Relaxed crystal structures

Rb2Np3O10 (I4/mmm), relaxed in r2SCAN:
{"group": "I4/mmm", "cell": {"a": 4.243, "c": 25.42}, "sites": [["Rb", "4e", 0, 0, 0.4134], ["Np", "2a", 0, 0, 0], ["Np", "4e", 0, 0, 0.1722], ["O", "4c", 0, 0.5, 0], ["O", "4e", 0, 0, 0.0772], ["O", "8g", 0, 0.5, 0.1621], ["O", "4e", 0, 0, 0.2427]]}

K2Np3O10 (I4/mmm), relaxed in r2SCAN:
{"group": "I4/mmm", "cell": {"a": 4.219, "c": 24.955}, "sites": [["K", "4e", 0, 0, 0.4115], ["Np", "2a", 0, 0, 0], ["Np", "4e", 0, 0, 0.1722], ["O", "4c", 0, 0.5, 0], ["O", "4e", 0, 0, 0.0784], ["O", "8g", 0, 0.5, 0.16], ["O", "4e", 0, 0, 0.2443]]}

Ba3Np2Hf2O13 (I4/mmm), relaxed in r2SCAN:
{"group": "I4/mmm", "cell": {"a": 4.23, "c": 32.755}, "sites": [["Ba", "2b", 0, 0, 0.5], ["Ba", "4e", 0, 0, 0.3732], ["Hf", "4e", 0, 0, 0.063], ["Np", "4e", 0, 0, 0.1928], ["O", "2a", 0, 0, 0], ["O", "8g", 0, 0.5, 0.0628], ["O", "4e", 0, 0, 0.1272], ["O", "8g", 0, 0.5, 0.1822], ["O", "4e", 0, 0, 0.2476]]}

Rb3Np4O13 (Cmcm), relaxed in r2SCAN:
{"group": "Cmcm", "cell": {"a": 6.037, "b": 34.132, "c": 6.036}, "sites": [["Rb", "4c", 0, 0.1204, 0.25], ["Rb", "4c", 0, 0.25, 0.25], ["Rb", "4c", 0, 0.3795, 0.25], ["Np", "4c", 0, 0.5594, 0.25], ["Np", "4c", 0, 0.6856, 0.25], ["Np", "4c", 0, 0.8133, 0.25], ["Np", "4c", 0, 0.9441, 0.25], ["O", "4c", 0, 0.5072, 0.25], ["O", "4c", 0, 0.6245, 0.25], ["O", "4c", 0, 0.7551, 0.25], ["O", "4c", 0, 0.869, 0.25], ["O", "4c", 0, 0.9968, 0.25], ["O", "16h", 0.2365, 0.3118, 0.5135], ["O", "16h", 0.2471, 0.0656, 0.5038]]}

Ba3Nb4O13 (I4/mmm), no spin, relaxed in r2SCAN:
{"group": "I4/mmm", "cell": {"a": 3.97, "c": 35.773}, "sites": [["Ba", "2b", 0, 0, 0.5], ["Ba", "4e", 0, 0, 0.3657], ["Nb", "4e", 0, 0, 0.0614], ["Nb", "4e", 0, 0, 0.1999], ["O", "2a", 0, 0, 0], ["O", "8g", 0, 0.5, 0.0568], ["O", "4e", 0, 0, 0.1128], ["O", "8g", 0, 0.5, 0.183], ["O", "4e", 0, 0, 0.2471]]}

Ba3Nb4O13 (I4/mmm), relaxed in r2SCAN:
{"group": "I4/mmm", "cell": {"a": 3.97, "c": 35.773}, "sites": [["Ba", "2b", 0, 0, 0.5], ["Ba", "4e", 0, 0, 0.3657], ["Nb", "4e", 0, 0, 0.0614], ["Nb", "4e", 0, 0, 0.1999], ["O", "2a", 0, 0, 0], ["O", "8g", 0, 0.5, 0.0568], ["O", "4e", 0, 0, 0.1128], ["O", "8g", 0, 0.5, 0.183], ["O", "4e", 0, 0, 0.2471]]}

Ba3Mo4O13 (I4/mmm), relaxed in r2SCAN:
{"group": "I4/mmm", "cell": {"a": 3.932, "c": 34.738}, "sites": [["Ba", "2b", 0, 0, 0.5], ["Ba", "4e", 0, 0, 0.3757], ["Mo", "4e", 0, 0, 0.0602], ["Mo", "4e", 0, 0, 0.1904], ["O", "2a", 0, 0, 0], ["O", "8g", 0, 0.5, 0.0591], ["O", "4e", 0, 0, 0.116], ["O", "8g", 0, 0.5, 0.1793], ["O", "4e", 0, 0, 0.238]]}

K2Np4O13 (I4/mmm), relaxed in r2SCAN:
{"group": "I4/mmm", "cell": {"a": 4.187, "c": 33.174}, "sites": [["K", "4e", 0, 0, 0.3723], ["Np", "4e", 0, 0, 0.0617], ["Np", "4e", 0, 0, 0.1918], ["O", "2a", 0, 0, 0], ["O", "8g", 0, 0.5, 0.0636], ["O", "4e", 0, 0, 0.1208], ["O", "8g", 0, 0.5, 0.1822], ["O", "4e", 0, 0, 0.2461]]}
